Relaxed structures from a DFT study of these cases:
- an O vacancy with added S near the interface of amorphous HfO2 on amorphous InGa3Zn2O8
- an O vacancy near the interface of amorphous HfO2 on amorphous InGa3Zn2O8

They can include metastable forms and reference structures, such as a clean host or a free molecule. Learned potentials proposed many of the starting structures, and made any amorphous part.

A periodic cell (Ga30Hf40In10O159SZn20), relaxed in r2SCAN:
260
Lattice="11 0 0 0 11 0 0 0 25.96" pbc="T T T"
O 6.255 8.406 0.008
Ga 0.866 4.824 0.191
O 0.634 1.332 0.396
Ga 1.802 9.363 0.56
O 4.286 10.994 0.669
O 4.503 5.734 0.755
O 10.279 5.828 0.938
O 0.475 8.103 0.856
O 3.432 8.458 0.919
Zn 4.783 1.888 1.002
In 9.741 2.454 1.103
O 7.714 9.961 1.292
Zn 7.299 0.85 1.702
O 1.83 5.53 1.666
O 7.178 5.866 1.702
Zn 7.081 7.98 1.768
In 9.801 9.81 1.806
O 1.061 10.388 1.946
Ga 1.412 1.318 2.135
O 6.228 2.636 2.147
Zn 5.707 4.583 2.077
Ga 4.508 9.785 2.096
O 3.166 2.047 2.182
Ga 0.506 6.787 2.268
O 9.016 7.782 2.342
O 0.595 3.068 2.372
O 9.341 0.865 2.463
Ga 8.883 5.632 2.546
In 3.463 6.783 2.473
O 8.902 3.742 2.568
Zn 2.633 3.861 2.701
O 5.239 8.097 2.85
O 5.78 0.075 2.976
O 1.703 7.872 3.166
O 4.239 4.92 3.384
O 3.356 10.178 3.488
Zn 7.548 2.882 3.635
O 10.581 5.822 3.558
Zn 4.053 1.026 3.713
Ga 1.504 9.691 3.723
Ga 0.154 4.093 3.882
O 10.307 9.665 3.968
O 1.171 0.804 4.055
O 8.164 6.078 4.303
In 10.079 0.82 4.494
In 9.052 7.984 4.487
Ga 6.738 10.698 4.483
O 1.889 4.306 4.561
Ga 5.454 7.924 4.704
O 7.098 8.932 4.705
O 8.012 1.031 4.922
O 3.477 6.939 4.863
O 10.242 2.992 5.038
O 6.608 3.586 5.117
Ga 3.458 5.085 5.156
O 3.673 2.027 5.251
Ga 7.201 5.225 5.572
O 1.623 9.4 5.584
O 5.877 6.476 5.718
O 5.851 0.322 5.971
In 1.879 1.333 6.006
Ga 2.759 8.095 6.079
Zn 5.061 2.926 6.17
O 4.562 8.772 6.319
O 9.748 7.956 6.44
O 10.81 0.389 6.542
Zn 0.015 9.382 6.671
Ga 7.462 1.196 6.76
Ga 10.409 3.45 6.81
O 4.058 4.559 6.827
Ga 4.707 10.464 7.11
O 1.027 2.714 7.333
O 7.913 5.246 7.296
O 10.503 5.211 7.257
O 3.009 0.142 7.415
Zn 5.654 7.318 7.395
O 6.302 2.38 7.6
O 9.063 2.363 7.579
Ga 9.093 6.686 7.605
O 2.005 7.509 7.646
O 8.316 10.823 7.745
Ga 9.934 0.671 8.221
Zn 0.904 5.972 8.195
O 7.404 7.731 8.172
O 5.782 10.483 8.588
In 7.667 3.665 8.726
Ga 4.178 4.737 8.733
O 0.351 9.927 8.658
Ga 7.42 9.494 8.795
O 4.528 6.754 8.853
Ga 2.153 10.48 8.922
Zn 1.719 2.71 9.05
Zn 5.479 1.605 9.2
O 3.721 2.955 9.183
O 10.2 7.001 9.18
Ga 2.841 7.508 9.355
O 5.948 4.691 9.539
O 2.367 5.565 9.506
O 3.45 9.291 9.473
Ga 10.674 8.762 9.996
O 1.867 0.856 10.075
O 9.908 1.08 10.065
O 8.88 9.471 10.084
O 7.141 2.163 10.184
In 6.291 6.675 10.162
O 8.928 4.213 10.363
O 6.343 8.854 10.436
O 1.385 7.955 10.539
Ga 9.53 5.932 10.642
Ga 4.822 9.944 10.633
O 4.781 0.753 10.739
O 1.062 3.343 10.727
Ga 8.282 0.962 10.991
O 8.143 6.989 11.064
In 3.326 2.105 11.201
Zn 0.412 0.402 11.287
Ga 1.799 5.027 11.267
Ga 7.875 8.894 11.603
O 0.006 5.584 11.65
Zn 7.272 3.502 11.806
O 3.334 4.112 11.814
O 10.966 9.57 11.821
In 10.317 3.147 11.928
O 5.173 6.594 11.918
O 7.517 10.754 12.162
O 4.383 9.382 12.325
Ga 1.201 8.132 12.427
O 8.477 2.06 12.52
Ga 4.724 4.989 12.57
O 2.063 6.411 12.789
O 0.155 1.41 12.87
O 2.962 1.149 12.997
O 5.849 3.652 13.069
Zn 5.623 8.126 13.114
O 7.543 8.355 13.311
S 8.686 4.902 13.37
O 0.796 3.822 13.527
O 10.585 7.663 13.532
Zn 3.398 10.331 13.595
Zn 10.138 9.586 13.715
Hf 0.177 5.721 13.826
O 2.158 8.68 14.001
Hf 7.421 0.804 14.057
Hf 1.641 2.111 14.101
Zn 8.505 7.038 14.304
O 4.258 5.305 14.365
Hf 3.183 6.978 14.664
O 8.821 10.627 14.722
O 4.977 7.899 14.924
O 5.763 1.828 14.978
O 0.306 10.415 15.037
Hf 5.199 3.748 15.242
O 6.175 10.411 15.225
O 8.647 2.118 15.251
O 1.617 5.805 15.284
O 3.133 2.932 15.443
O 3.109 10.716 15.482
O 10.068 5.717 15.63
O 6.974 4.813 15.8
O 0.759 1.771 15.86
Hf 8.871 4.044 15.87
Hf 10.011 0.717 16.033
O 8.022 7.715 16.076
Hf 1.549 9.379 16.177
Hf 4.786 0.503 16.293
Hf 6.248 8.67 16.366
O 2.797 7.705 16.566
O 0.014 7.934 16.769
O 10.975 3.889 17.006
Hf 0.621 5.995 17.038
Hf 1.93 2.889 17.192
O 5.165 3.934 17.261
O 10.089 10.263 17.474
O 5.498 7.148 17.61
O 4.886 9.76 17.607
O 6.107 1.154 17.693
Hf 9.153 8.341 17.726
O 3.54 1.672 17.825
O 9.596 1.725 17.837
O 8.414 4.176 17.782
Hf 6.735 5.483 17.869
O 7.474 9.523 17.921
O 2.146 9.994 17.931
O 2.159 4.772 17.976
Hf 3.683 8.036 18.425
O 1.106 1.696 18.658
O 8.217 6.716 18.676
Hf 5.277 2.696 18.886
Hf 10.113 3.525 18.898
O 10.755 5.655 18.898
O 1.71 7.466 19.038
Hf 10.166 0.334 19.206
Hf 2.715 0.397 19.338
Hf 6.548 10.893 19.259
O 10.125 8.32 19.545
O 6.173 4.577 19.566
O 3.87 6.328 19.624
O 6.974 1.984 19.873
Hf 1.807 5.563 19.911
O 4.678 0.862 19.985
O 3.441 9.363 20.048
O 8.454 10.719 20.099
O 0.823 10.668 20.198
O 0.783 3.825 20.313
O 8.934 4.418 20.308
O 9.931 1.976 20.429
Hf 9.448 6.409 20.444
O 4.146 3.37 20.459
Hf 0.925 8.671 20.527
O 6.196 9.707 20.926
O 2.401 1.479 21.162
Hf 4.734 5.267 21.206
Hf 7.574 3.262 21.284
O 0.399 6.695 21.28
O 8.066 7.626 21.328
Hf 0.605 2.208 21.506
O 2.673 5.556 21.743
Hf 8.144 9.571 21.808
Hf 4.421 9.01 21.869
O 10.29 9.381 21.948
Hf 4.211 1.968 22.047
O 5.288 7.138 22.004
O 6.622 4.884 22.055
O 2.309 8.387 22.098
O 6.212 2.127 22.53
O 9.12 5.689 22.521
O 4.284 10.925 22.543
O 8.7 2.758 22.907
O 4.228 3.942 22.927
Hf 7.231 6.658 22.974
O 0.512 3.413 23.103
Hf 1.649 6.728 23.076
O 0.441 0.893 23.234
O 7.129 8.716 23.45
O 8.694 10.71 23.477
Hf 10.69 10.111 23.746
Hf 9.705 4.287 23.811
O 3.187 1.678 24.026
O 0.392 8.18 23.991
O 4.244 8.884 24.026
Hf 7.109 2.208 24.412
O 3.101 6.326 24.416
O 0.307 5.755 24.494
O 5.787 5.953 24.492
Hf 3.946 10.824 24.571
O 6.095 0.299 24.708
Hf 1.285 2.136 24.671
Hf 4.144 4.466 24.808
O 8.42 6.733 24.773
O 8.048 3.966 24.998
O 1.921 10.302 24.962
Hf 7.507 9.923 25.123
O 5.438 3 25.418
Hf 10.203 7.328 25.388
Hf 4.622 7.437 25.38
O 10.68 3.471 25.511
O 2.332 3.792 25.485
O 9.623 9.412 25.493
Zn 7.246 5.498 25.804
O 8.226 1.323 25.891

A periodic cell (Ga30Hf40In10O159SZn20, charge +2), relaxed in r2SCAN:
260
Lattice="11 0 0 0 11 0 0 0 25.96" pbc="T T T"
Ga 0.935 4.811 0.26
O 0.679 1.305 0.354
Ga 1.895 9.317 0.559
O 4.598 5.712 0.746
O 4.363 10.989 0.665
O 0.693 7.95 0.777
O 3.558 8.451 0.913
Zn 4.826 1.887 1.012
O 10.331 5.798 0.981
In 9.739 2.466 1.067
O 7.719 9.961 1.348
Zn 7.315 0.859 1.732
O 1.907 5.506 1.727
O 7.251 5.877 1.71
Zn 7.151 7.97 1.799
In 9.824 9.86 1.823
O 1.077 10.348 1.906
Ga 1.439 1.318 2.094
Zn 5.78 4.592 2.115
Ga 4.568 9.788 2.11
O 3.203 2.037 2.178
O 6.266 2.636 2.163
O 0.632 3.072 2.337
Ga 0.565 6.778 2.294
O 9.135 7.8 2.299
O 9.366 0.895 2.449
In 3.523 6.796 2.466
O 8.927 3.726 2.565
Ga 8.95 5.604 2.551
Zn 2.714 3.849 2.719
O 5.298 8.095 2.867
O 5.805 0.084 3.013
O 1.749 7.882 3.174
O 4.3 4.947 3.404
O 3.381 10.18 3.47
O 10.632 5.814 3.584
Zn 4.079 1.025 3.711
Zn 7.591 2.876 3.656
Ga 1.53 9.702 3.7
Ga 0.225 4.085 3.864
O 1.198 0.811 4.008
O 10.338 9.696 3.968
O 8.188 6.103 4.284
In 10.105 0.858 4.465
In 9.103 7.996 4.451
Ga 6.784 10.703 4.503
O 1.954 4.267 4.574
Ga 5.514 7.931 4.719
O 7.151 8.939 4.705
O 8.038 1.059 4.913
O 3.503 6.968 4.884
O 10.274 3.012 5.013
O 6.648 3.597 5.134
Ga 3.489 5.122 5.162
O 3.73 1.975 5.291
Ga 7.239 5.245 5.565
O 1.654 9.443 5.569
O 5.901 6.481 5.736
O 5.933 0.307 6.025
In 1.893 1.325 5.963
Ga 2.805 8.156 6.072
Zn 5.077 2.979 6.165
O 4.616 8.785 6.348
O 9.729 8.013 6.422
O 10.819 0.386 6.491
Zn 0.035 9.393 6.638
Ga 7.497 1.269 6.752
Ga 10.406 3.525 6.775
O 4.068 4.593 6.849
O 10.535 5.305 7.138
Ga 4.734 10.484 7.102
O 0.991 2.693 7.282
O 7.916 5.283 7.302
O 3.03 0.119 7.403
Zn 5.648 7.277 7.429
O 9.056 2.402 7.502
O 6.304 2.417 7.617
Ga 9.084 6.723 7.556
O 2.056 7.645 7.678
O 8.291 10.897 7.816
Ga 9.974 0.761 8.124
Zn 0.939 6.069 8.053
O 7.368 7.781 8.22
O 0.38 9.955 8.633
O 5.678 10.552 8.704
In 7.652 3.66 8.759
Ga 4.19 4.745 8.76
Ga 7.358 9.536 8.807
Zn 1.846 2.685 8.907
O 4.533 6.765 8.934
Ga 2.186 10.442 8.894
Zn 5.361 1.601 9.123
O 10.176 7.134 9.115
O 3.782 2.937 9.162
O 2.308 5.612 9.42
Ga 2.829 7.536 9.417
O 5.956 4.67 9.588
O 3.431 9.324 9.697
O 9.252 4.278 9.901
O 1.991 0.875 9.988
O 10.049 1.175 9.971
Ga 10.693 8.832 9.963
O 7.28 1.888 10.127
O 8.839 9.602 10.109
In 6.258 6.662 10.254
Ga 9.562 5.978 10.474
O 6.348 8.911 10.533
O 1.194 3.305 10.611
O 1.309 7.928 10.576
Ga 8.463 0.592 10.738
Ga 4.845 10.066 10.75
O 4.834 0.984 10.954
O 8.163 6.94 11.095
Ga 1.75 5.084 11.176
Zn 0.678 0.456 11.294
In 3.135 2.226 11.314
In 10.305 3.148 11.482
O 3.367 4.287 11.566
O 10.909 5.463 11.597
Zn 6.149 2.402 11.661
Ga 7.887 8.779 11.678
O 10.97 9.659 11.786
O 5.17 6.642 12.035
O 7.929 10.667 12.257
Ga 1.028 8.14 12.479
O 4.599 9.71 12.544
Ga 4.592 5.055 12.64
O 10.592 1.304 12.657
O 7.71 2.01 12.827
O 2.03 6.42 12.763
O 2.338 1.035 12.868
O 5.381 3.452 13.045
S 8.266 3.588 12.958
Zn 5.563 8.167 13.244
Zn 9.896 10.503 13.217
O 0.777 3.698 13.255
O 10.505 7.497 13.389
O 7.487 8.269 13.389
Zn 3.195 10.401 13.624
Hf 0.222 5.578 13.742
O 2.014 8.727 13.997
Hf 7.123 0.517 14.234
Hf 1.067 1.97 14.223
O 4.05 5.242 14.435
Zn 8.785 7.318 14.433
O 9.47 5.411 14.699
Hf 3.062 7.034 14.698
O 8.799 10.483 14.795
O 5.316 1.594 14.927
O 4.881 7.83 15.021
O 0.454 0.124 15.202
Hf 5.019 3.603 15.197
O 10.375 2.499 15.312
O 1.441 5.865 15.293
O 6.055 10.246 15.365
O 7.939 1.785 15.533
O 2.491 2.673 15.46
Hf 8.721 3.747 15.567
O 3.041 10.526 15.564
O 6.731 4.475 15.804
Hf 9.686 0.774 16.116
O 7.961 7.471 16.263
Hf 1.327 9.56 16.301
Hf 4.629 0.367 16.438
Hf 6.222 8.554 16.485
O 2.625 7.684 16.64
O 10.911 7.897 16.675
O 4.439 3.553 17.104
O 0.478 4.096 17.11
Hf 0.999 6.199 17.256
Hf 2.279 3.123 17.387
O 8.799 4.425 17.412
O 10.294 10.289 17.474
O 6.094 1.08 17.713
Hf 7.073 5.619 17.687
O 5.484 7.052 17.652
O 4.865 9.629 17.712
Hf 9.212 8.382 17.806
O 3.51 1.443 17.902
O 9.506 1.79 17.898
O 7.536 9.572 17.887
O 2.084 9.984 18.017
O 2.497 5.066 18.168
Hf 3.697 8.014 18.488
O 1.078 1.815 18.579
Hf 5.34 2.679 18.826
Hf 10.309 3.59 18.753
O 8.304 6.793 18.775
O 10.868 5.744 18.914
O 6.3 4.46 18.994
O 1.726 7.488 19.065
Hf 10.251 0.43 19.232
Hf 6.641 10.937 19.344
Hf 2.756 0.377 19.459
O 10.215 8.374 19.566
O 7.069 1.965 19.873
O 3.938 6.506 19.888
O 4.758 0.897 20.06
O 8.969 4.41 20.076
Hf 1.864 5.63 20.081
O 3.432 9.4 20.095
O 8.567 10.716 20.117
O 0.869 3.875 20.285
O 0.864 10.767 20.282
Hf 9.541 6.362 20.45
O 9.972 2.048 20.476
O 4.352 3.451 20.453
Hf 0.969 8.74 20.611
O 6.293 9.711 20.991
O 2.476 1.625 21.139
Hf 7.799 3.212 21.262
O 0.471 6.744 21.341
Hf 4.749 5.303 21.357
O 8.21 7.625 21.356
Hf 0.65 2.276 21.551
O 6.723 4.882 21.811
O 2.701 5.512 21.897
Hf 4.479 9.001 21.903
Hf 8.264 9.562 21.859
Hf 4.329 1.981 22.043
O 10.407 9.418 21.99
O 5.411 7.15 22.125
O 2.38 8.393 22.155
O 9.181 5.526 22.376
O 6.325 2.132 22.506
O 4.293 10.924 22.526
Hf 7.345 6.612 22.936
O 8.775 2.782 22.986
O 4.342 3.946 22.968
O 0.545 3.468 23.134
O 0.538 0.912 23.23
Hf 1.706 6.752 23.184
O 7.385 8.631 23.53
O 8.799 10.723 23.52
Hf 10.787 10.141 23.812
Hf 9.715 4.368 23.929
O 3.254 1.691 24.032
O 0.388 8.175 24.012
O 4.375 8.897 24.036
Hf 7.176 2.156 24.41
O 5.912 5.898 24.479
O 3.206 6.345 24.452
O 0.393 5.763 24.56
Hf 3.995 10.836 24.572
O 6.141 0.263 24.654
Hf 1.347 2.18 24.67
O 8.635 6.384 24.663
Hf 4.225 4.45 24.872
O 1.984 10.248 24.948
O 8.133 3.83 25.164
Hf 7.585 9.953 25.174
O 5.501 2.959 25.419
Hf 10.253 7.327 25.447
Hf 4.759 7.427 25.37
O 10.761 3.473 25.537
O 2.408 3.8 25.525
O 9.693 9.387 25.57
Zn 7.299 5.421 25.831
O 8.26 1.194 25.881
O 6.425 8.338 25.948

A periodic cell (Ga30Hf40In10O159SZn20), relaxed in r2SCAN:
260
Lattice="11 0 0 0 11 0 0 0 25.96" pbc="T T T"
O 6.32 8.334 0.001
Ga 0.885 4.813 0.205
O 0.651 1.313 0.376
Ga 1.825 9.33 0.555
O 4.537 5.708 0.736
O 4.293 10.973 0.665
O 0.537 8.038 0.83
O 3.467 8.433 0.907
Zn 4.784 1.872 0.995
O 10.284 5.804 0.955
In 9.751 2.43 1.1
O 7.694 9.946 1.312
Zn 7.293 0.838 1.708
O 1.846 5.5 1.682
O 7.191 5.845 1.707
Zn 7.089 7.953 1.794
In 9.79 9.802 1.817
O 1.051 10.352 1.932
Ga 1.414 1.286 2.125
O 6.231 2.611 2.144
Zn 5.718 4.561 2.088
Ga 4.509 9.763 2.096
O 3.168 2.02 2.178
Ga 0.517 6.762 2.276
O 9.04 7.771 2.33
O 0.601 3.036 2.368
O 9.343 0.848 2.467
Ga 8.898 5.6 2.537
In 3.475 6.763 2.46
O 8.906 3.712 2.565
Zn 2.647 3.831 2.71
O 5.239 8.073 2.86
O 5.771 0.051 2.978
O 1.714 7.85 3.163
O 4.245 4.912 3.386
O 3.347 10.153 3.479
Zn 7.56 2.848 3.637
O 10.588 5.795 3.565
Zn 4.053 0.996 3.71
Ga 1.498 9.663 3.724
Ga 0.162 4.063 3.877
O 1.164 0.763 4.049
O 10.305 9.642 3.97
O 8.163 6.064 4.285
In 10.072 0.793 4.501
In 9.063 7.957 4.489
Ga 6.74 10.66 4.473
O 1.894 4.281 4.557
Ga 5.445 7.902 4.718
O 7.101 8.897 4.694
O 7.998 1.006 4.917
O 3.461 6.925 4.885
O 10.243 2.96 5.024
O 6.593 3.575 5.09
O 3.661 1.988 5.246
Ga 3.451 5.077 5.16
Ga 7.195 5.209 5.545
O 1.614 9.369 5.589
O 5.866 6.447 5.719
O 5.84 0.269 5.96
In 1.879 1.268 6.002
Zn 5.042 2.916 6.142
Ga 2.757 8.077 6.114
O 4.567 8.736 6.342
O 10.789 0.343 6.546
O 9.737 7.928 6.451
Zn 0.017 9.339 6.702
Ga 7.413 1.156 6.755
Ga 10.42 3.423 6.795
O 4.042 4.533 6.832
Ga 4.721 10.427 7.128
O 10.488 5.182 7.237
O 1.033 2.671 7.302
O 7.894 5.237 7.272
O 3.011 0.075 7.408
Zn 5.637 7.258 7.415
O 9.04 2.346 7.532
O 6.257 2.356 7.569
Ga 9.061 6.674 7.622
O 1.997 7.522 7.693
O 8.271 10.78 7.735
Ga 9.871 0.661 8.179
Zn 0.88 5.97 8.164
O 7.373 7.709 8.195
O 5.755 10.493 8.629
In 7.644 3.645 8.658
Ga 4.164 4.706 8.741
O 0.372 9.87 8.677
Ga 7.398 9.468 8.842
O 4.489 6.707 8.866
Ga 2.174 10.398 8.915
Zn 1.755 2.633 9.013
Zn 5.405 1.606 9.212
O 3.719 2.933 9.233
O 10.176 6.948 9.188
Ga 2.809 7.464 9.436
O 5.949 4.673 9.546
O 2.317 5.513 9.484
O 3.452 9.244 9.563
O 1.932 0.827 10.015
O 9.834 1.03 10.002
Ga 10.683 8.714 10.014
O 7.129 2.113 10.073
O 8.891 9.37 10.103
In 6.234 6.665 10.207
O 8.844 4.213 10.366
O 6.327 8.847 10.469
O 0.889 3.23 10.627
O 1.347 7.915 10.615
Ga 9.51 5.916 10.673
Ga 4.811 9.952 10.717
O 4.788 0.778 10.832
Ga 8.231 0.957 10.986
Zn 0.417 0.441 11.091
O 8.091 6.928 11.111
Ga 1.661 4.853 11.155
In 3.269 2.047 11.322
Zn 7.183 3.545 11.582
O 0.026 5.586 11.643
Ga 7.874 8.831 11.65
O 3.226 4.098 11.787
O 0.001 9.61 11.848
O 4.961 6.723 11.868
In 10.164 3.152 11.952
O 7.562 10.686 12.131
O 4.417 9.497 12.446
O 8.234 2.09 12.501
Ga 4.493 5.133 12.548
Ga 1.1 8.138 12.548
O 10.789 1.236 12.705
O 5.882 3.985 12.843
O 2.085 6.487 12.94
O 2.577 1.058 12.999
Zn 5.577 8.13 13.171
O 0.824 3.707 13.357
S 8.791 4.851 13.438
O 7.482 8.29 13.353
Zn 10.214 10.415 13.437
O 10.575 7.546 13.561
Zn 3.344 10.368 13.706
Hf 0.275 5.64 13.862
Hf 7.186 0.777 14.01
Hf 1.181 1.898 14.192
O 2.034 8.776 14.151
O 4.269 5.304 14.428
Zn 8.711 7.215 14.373
O 5.42 1.896 14.456
O 8.75 10.646 14.665
Hf 3.15 7.032 14.753
Hf 5.624 3.9 14.95
O 4.915 8.004 14.987
O 0.42 0.023 15.118
O 10.487 2.423 15.305
O 6.03 10.617 15.328
O 7.987 2.077 15.392
O 1.7 5.695 15.361
O 2.486 2.402 15.636
O 3.2 10.678 15.634
O 10.188 5.697 15.69
Hf 9.116 3.916 15.846
O 7.085 4.897 15.812
Hf 9.62 0.819 16.076
Hf 4.593 1.057 16.151
O 7.927 7.688 16.192
Hf 1.459 9.568 16.224
Hf 6.184 8.852 16.436
O 2.658 7.744 16.634
O 4.901 3.272 16.705
O 10.991 8.028 16.692
Hf 0.74 6.142 17.079
O 0.159 3.925 17.152
Hf 1.988 3.037 17.431
O 10.264 10.355 17.437
O 5.461 7.179 17.534
O 5.984 1.099 17.636
O 8.587 4.336 17.697
Hf 6.987 5.782 17.707
Hf 9.213 8.466 17.708
O 7.605 9.74 17.787
O 9.424 1.789 17.888
O 3.481 1.703 18.014
O 5.022 9.644 18.017
O 2.16 10.007 17.992
O 2.323 4.937 18.068
Hf 3.684 8.081 18.445
O 0.985 1.685 18.608
O 8.308 6.889 18.725
Hf 5.317 2.754 18.751
Hf 10.111 3.581 18.907
O 10.795 5.725 18.911
O 6.031 4.683 19.021
O 1.677 7.515 19.057
Hf 10.152 0.382 19.209
Hf 6.471 10.881 19.228
Hf 2.722 0.392 19.418
O 10.177 8.454 19.532
O 3.874 6.479 19.734
O 6.975 2.062 19.785
O 4.709 0.889 20.049
Hf 1.799 5.639 19.962
O 3.302 9.408 20.149
O 8.428 10.75 20.108
O 8.883 4.491 20.244
O 0.807 3.845 20.281
O 0.795 10.776 20.278
O 4.28 3.414 20.413
O 9.874 2.043 20.47
Hf 9.499 6.452 20.452
Hf 0.973 8.754 20.56
O 6.191 9.693 20.95
O 2.42 1.597 21.149
Hf 4.731 5.293 21.183
Hf 7.694 3.176 21.279
O 0.418 6.759 21.304
O 8.101 7.644 21.323
Hf 0.592 2.236 21.524
O 6.668 4.87 21.823
O 2.677 5.544 21.78
Hf 8.151 9.59 21.81
Hf 4.419 9.004 21.893
Hf 4.279 1.973 21.989
O 5.325 7.131 22.049
O 10.301 9.408 21.969
O 2.318 8.396 22.178
O 6.284 2.109 22.506
O 9.146 5.649 22.463
O 4.267 10.93 22.535
O 4.287 3.94 22.896
Hf 7.255 6.627 22.927
O 8.748 2.754 22.962
O 0.502 3.438 23.109
Hf 1.655 6.733 23.11
O 0.46 0.896 23.228
O 7.221 8.659 23.482
O 8.695 10.723 23.497
Hf 10.693 10.119 23.766
Hf 9.685 4.34 23.873
O 3.2 1.69 24.03
O 0.36 8.172 23.999
O 4.304 8.891 24.035
Hf 7.139 2.166 24.415
O 3.131 6.32 24.418
O 0.328 5.755 24.522
O 5.821 5.906 24.454
Hf 3.943 10.835 24.566
O 6.098 0.275 24.698
Hf 1.296 2.151 24.661
O 8.494 6.555 24.719
Hf 4.169 4.435 24.786
O 8.042 3.914 25.045
O 1.935 10.267 24.953
Hf 7.511 9.907 25.14
O 5.449 2.965 25.404
Hf 10.202 7.319 25.408
Hf 4.662 7.411 25.362
O 10.695 3.467 25.525
O 2.349 3.796 25.477
O 9.616 9.384 25.519
Zn 7.229 5.468 25.811
O 8.24 1.272 25.897
